Relaxed structures: NbVO5

In NbVO5, one O atom in 20 (site 3 of 4) was replaced by H or Br. All runs used one cell of 28 atoms, in which the atoms and the lattice relaxed.

NbVO5 (Pnma), relaxed in B3LYP:
{"group": "Pnma", "cell": {"a": 11.943, "b": 5.573, "c": 7.007}, "sites": [["Nb", "4c", 0.0593, 0.25, 0.1553], ["O", "4a", 0, 0, 0], ["O", "4c", 0.0743, 0.75, 0.6742], ["O", "4c", 0.2051, 0.25, 0.0313], ["O", "8d", 0.1245, 0.5033, 0.342], ["V", "4c", 0.1537, 0.75, 0.4704]]}

H substituting for O (site 3 of 4) in NbVO5 (Pnma), 1 in 20, spin-polarized, relaxed in r2SCAN:
28
Lattice="0 5.5585 0 0.0368 0 6.9365 11.9736 0 0.0628" pbc="T T T"
O 0.005 0.003 0.066
O 0.005 2.776 0.066
V 7.777 4.169 0.136
O 2.519 1.39 0.229
O 7.312 0.012 1.009
O 7.312 2.767 1.009
Nb 0.753 1.39 1.146
H 4.984 1.39 1.227
Nb 6.851 1.39 2.372
O 11.136 1.39 2.404
O 1.537 2.788 2.408
O 1.537 5.55 2.408
O 8.444 1.39 3.306
V 1.856 4.169 3.32
O 5.924 0.02 3.355
O 5.924 2.759 3.355
V 10.17 1.39 3.807
O 3.532 4.169 3.795
Nb 5.332 4.169 4.463
O 10.481 0.015 4.71
O 10.481 2.764 4.71
O 0.879 4.169 4.728
O 7.014 4.169 5.564
O 4.673 0.003 5.91
O 4.673 2.777 5.91
Nb 11.303 4.169 6.003
V 4.203 1.39 6.7
O 9.516 4.169 6.876

H substituting for O (site 3 of 4) in NbVO5 (Pnma), 1 in 20, spin-polarized, relaxed in PBEsol:
28
Lattice="0 5.5489 0 0.0332 0 6.9416 11.9668 0 0.0567" pbc="T T T"
O 0.009 0.004 0.061
O 0.009 2.771 0.061
V 7.77 4.162 0.138
O 2.527 1.387 0.247
O 7.315 0.007 1.021
O 7.315 2.767 1.021
Nb 0.749 1.387 1.146
H 5.019 1.387 1.226
Nb 6.843 1.387 2.374
O 11.138 1.387 2.397
O 1.533 2.784 2.401
O 1.533 5.54 2.401
O 8.446 1.387 3.3
V 1.848 4.162 3.32
O 5.92 0.02 3.358
O 5.92 2.755 3.358
V 10.165 1.387 3.799
O 3.522 4.162 3.798
Nb 5.32 4.162 4.465
O 10.476 0.017 4.709
O 10.476 2.758 4.709
O 0.863 4.162 4.722
O 6.973 4.162 5.586
O 4.656 0.008 5.902
O 4.656 2.767 5.902
Nb 11.288 4.162 5.994
V 4.201 1.387 6.709
O 9.506 4.162 6.854

H substituting for O (site 3 of 4) in NbVO5 (Pnma), 1 in 20, spin-polarized, relaxed in r2SCAN+rVV10:
28
Lattice="0 5.551 0 0.0445 0 6.901 11.9355 0 0.076" pbc="T T T"
O 0.006 0.003 0.064
O 0.006 2.772 0.064
V 7.748 4.163 0.131
O 2.515 1.388 0.197
O 7.255 0.016 0.979
O 7.255 2.759 0.979
Nb 0.768 1.388 1.136
H 4.927 1.388 1.28
Nb 6.81 1.388 2.353
O 11.121 1.388 2.424
O 1.566 2.78 2.385
O 1.566 5.547 2.385
O 5.897 0.021 3.337
O 8.415 1.388 3.269
O 5.897 2.755 3.337
V 1.864 4.163 3.301
V 10.127 1.388 3.804
O 3.522 4.163 3.817
Nb 5.33 4.163 4.46
O 10.418 0.011 4.711
O 10.418 2.764 4.711
O 0.86 4.163 4.688
O 7.052 4.163 5.497
O 4.707 2.78 5.91
O 4.707 5.546 5.91
Nb 11.264 4.163 5.99
V 4.22 1.388 6.683
O 9.497 4.163 6.9

Br substituting for O (site 3 of 4) in NbVO5 (Pnma), 1 in 20, spin-polarized, relaxed in r2SCAN:
28
Lattice="0 5.5538 0 0.1524 0 7.0372 12.127 0 0.2598" pbc="T T T"
O 12.064 2.789 0.339
V 7.893 4.165 0.318
O 12.064 5.542 0.339
Nb 0.721 1.388 1.114
O 7.555 0.017 1.268
O 7.555 2.76 1.268
Br 4.485 1.388 1.879
O 1.638 2.801 2.353
O 1.638 5.53 2.353
Nb 7.178 1.388 2.649
O 11.358 1.388 2.619
V 2.012 4.165 3.292
O 8.752 1.388 3.605
O 6.308 0.001 3.686
O 6.308 2.776 3.686
O 3.74 4.165 3.709
V 10.467 1.388 4.073
Nb 5.472 4.165 4.629
O 1.054 4.165 4.743
O 10.822 0.015 4.949
O 10.822 2.762 4.949
O 4.64 0 5.928
O 4.64 2.777 5.928
O 7.033 4.165 5.997
Nb 11.6 4.165 6.23
V 4.093 1.388 6.663
O 2.412 1.388 6.884
O 9.716 4.165 6.969

Br substituting for O (site 3 of 4) in NbVO5 (Pnma), 1 in 20, spin-polarized, relaxed in PBEsol:
28
Lattice="0 5.5447 0 0.1533 0 7.0277 12.1088 0 0.2615" pbc="T T T"
O 12.053 2.783 0.339
V 7.876 4.158 0.313
O 12.053 5.534 0.339
Nb 0.733 1.386 1.114
O 7.53 0.013 1.261
O 7.53 2.759 1.261
Br 4.48 1.386 1.895
O 1.652 2.794 2.338
O 1.652 5.523 2.338
Nb 7.154 1.386 2.639
O 11.363 1.386 2.628
V 2.011 4.158 3.286
O 8.744 1.386 3.58
O 6.291 0.001 3.675
O 6.291 2.771 3.675
O 3.726 4.158 3.723
V 10.446 1.386 4.068
Nb 5.467 4.158 4.636
O 1.028 4.158 4.719
O 10.792 0.017 4.955
O 10.792 2.756 4.955
O 4.648 0.004 5.928
O 4.648 2.768 5.928
O 7.018 4.158 5.977
Nb 11.575 4.158 6.227
V 4.101 1.386 6.677
O 2.417 1.386 6.876
O 9.708 4.158 6.962

Br substituting for O (site 3 of 4) in NbVO5 (Pnma), 1 in 20, spin-polarized, relaxed in r2SCAN+rVV10:
28
Lattice="0 5.5438 0 0.1502 0 7.0105 12.1023 0 0.2556" pbc="T T T"
O 12.042 2.784 0.336
V 7.88 4.158 0.312
O 12.042 5.531 0.336
Nb 0.725 1.386 1.115
O 7.534 0.02 1.255
O 7.534 2.752 1.255
Br 4.458 1.386 1.888
O 1.632 2.79 2.345
O 1.632 5.526 2.345
Nb 7.158 1.386 2.638
O 11.312 1.386 2.586
V 2.01 4.158 3.282
O 8.724 1.386 3.609
O 6.289 0.002 3.668
O 6.289 2.77 3.668
O 3.733 4.158 3.687
V 10.442 1.386 4.049
Nb 5.46 4.158 4.617
O 1.067 4.158 4.735
O 10.807 0.011 4.92
O 10.807 2.761 4.92
O 4.636 2.775 5.915
O 4.636 5.541 5.915
O 7.031 4.158 5.957
Nb 11.578 4.158 6.206
V 4.081 1.386 6.645
O 2.4 1.386 6.834
O 9.701 4.158 6.948
